Relaxed surfaces of Sr2GeI2 (P21/m)

Miller indices refer to the conventional cell with roughly a = 9.3 Å, b = 4.3 Å, c = 9.1 Å, beta = 89.5°. A slab's termination, or an adsorbate's site, needn't be the most stable one. Unless it was free, the lattice is the bulk crystal's, which may come from another functional.

A (001) slab (4 Ge, 8 I and 8 Sr atoms), relaxed in r2SCAN+rVV10:
20
Lattice="4.2576 0 0 0 9.3373 0 0 0 32.5945" pbc="T T F"
I 1.064 7.499 7.722
Sr 1.064 0.916 9.268
I 1.064 4.078 9.911
Sr 3.193 6.729 10.268
Ge 3.193 0.596 11.464
Ge 1.064 8.496 12.096
Sr 1.064 2.423 13.052
I 3.193 4.981 13.372
Sr 3.193 8.089 14.314
I 3.193 1.733 15.782
I 1.064 7.204 16.813
Sr 1.064 0.848 18.281
I 1.064 3.956 19.223
Sr 3.193 6.514 19.543
Ge 3.193 0.441 20.498
Ge 1.064 8.341 21.131
Sr 1.064 2.208 22.327
I 3.193 4.859 22.683
Sr 3.193 8.021 23.327
I 3.193 1.437 24.872

A (100) slab (4 Ge, 8 I and 8 Sr atoms), relaxed in r2SCAN+rVV10:
20
Lattice="4.2576 0 0 0 9.115 0 0 0 33.1532" pbc="T T F"
I 1.064 8.089 7.634
Sr 1.064 1.472 9.561
I 3.193 4.156 9.802
Sr 1.064 6.808 10.563
Ge 3.193 8.988 11.307
Ge 1.064 0.57 12.707
Sr 3.193 2.811 12.966
I 1.064 5.356 13.592
Sr 3.193 8.014 14.477
I 3.193 1.992 16.129
I 1.064 7.534 17.024
Sr 1.064 1.511 18.677
I 3.193 4.17 19.561
Sr 1.064 6.714 20.187
Ge 3.193 8.955 20.446
Ge 1.064 0.537 21.847
Sr 3.193 2.717 22.59
I 1.064 5.369 23.351
Sr 3.193 8.054 23.592
I 3.193 1.437 25.519

A (111) slab (6 Ge, 12 I and 12 Sr atoms), relaxed in r2SCAN+rVV10:
30
Lattice="10.0603 0 0 1.9257 10.0799 0 0 0 25.3378" pbc="T T F"
I 6.651 3.117 7.4
Ge 8.68 7.246 8.072
Sr 5.815 6.119 8.486
Sr 5.894 0.102 8.721
I 2.49 5.026 8.926
I 4.452 9.085 8.941
Sr 9.149 4.395 9.446
Sr 11.315 8.059 9.54
I 8.72 1.109 10.341
Ge 8.316 7.434 10.514
I 4.537 1.675 11.236
Ge 6.783 5.566 11.401
Sr 3.808 4.743 12.022
Sr 5.868 8.623 12.267
I 10.663 3.717 12.67
I 2.498 7.718 12.668
Sr 7.293 2.812 13.07
Sr 9.353 6.692 13.316
Ge 6.379 5.869 13.937
I 8.624 9.76 14.102
Ge 4.845 4.001 14.823
I 2.515 0.246 14.997
Sr 1.846 3.376 15.798
Sr 4.012 7.041 15.892
I 8.709 2.351 16.396
I 10.671 6.409 16.412
Sr 5.342 1.253 16.616
Sr 7.346 5.316 16.852
Ge 4.481 4.19 17.266
I 6.51 8.318 17.938

A (112) slab (8 Ge, 16 I and 16 Sr atoms), relaxed in r2SCAN+rVV10:
40
Lattice="10.2622 0 0 -3.6542 11.9263 0 0 0 27.7189" pbc="T T F"
I 0.696 7.963 7.519
Sr 3.58 9.427 8.148
I 6.2 11.31 8.062
Ge 5.114 6.858 8.563
Sr -2.438 8.438 8.737
Sr 2.368 6.36 10.148
I 3.624 3.168 10.58
Sr 6.388 5.05 10.721
I -1.05 10.692 10.688
Ge 5.174 7.97 10.778
I 8.036 2.173 10.948
I -0.914 6.461 11.046
Sr 5.406 0.305 11.153
Ge 3.065 9.393 11.233
Sr 5.94 11.037 11.527
Sr 0.5 8.898 13.216
Ge 3.377 10.55 13.547
I 0.695 1.358 13.583
I 2.012 5.818 13.662
Sr 4.723 7.746 13.787
Sr 3.558 2.815 13.932
I 6.269 4.743 14.057
I -2.676 9.203 14.136
Ge 4.904 0.011 14.172
Sr 7.781 1.663 14.503
Sr -1.313 11.451 16.192
Ge 5.216 1.168 16.486
Sr 2.875 10.256 16.566
I -1.067 4.1 16.673
I 0.245 8.388 16.77
Ge 3.107 2.591 16.94
Sr 1.893 5.511 16.998
I 5.677 11.795 17.03
I 4.657 7.393 17.139
Sr 5.913 4.202 17.571
Sr 0.457 2.123 18.982
Ge 3.167 3.703 19.155
Sr 4.701 1.134 19.57
I -1.573 11.177 19.656
I 7.585 2.598 20.2
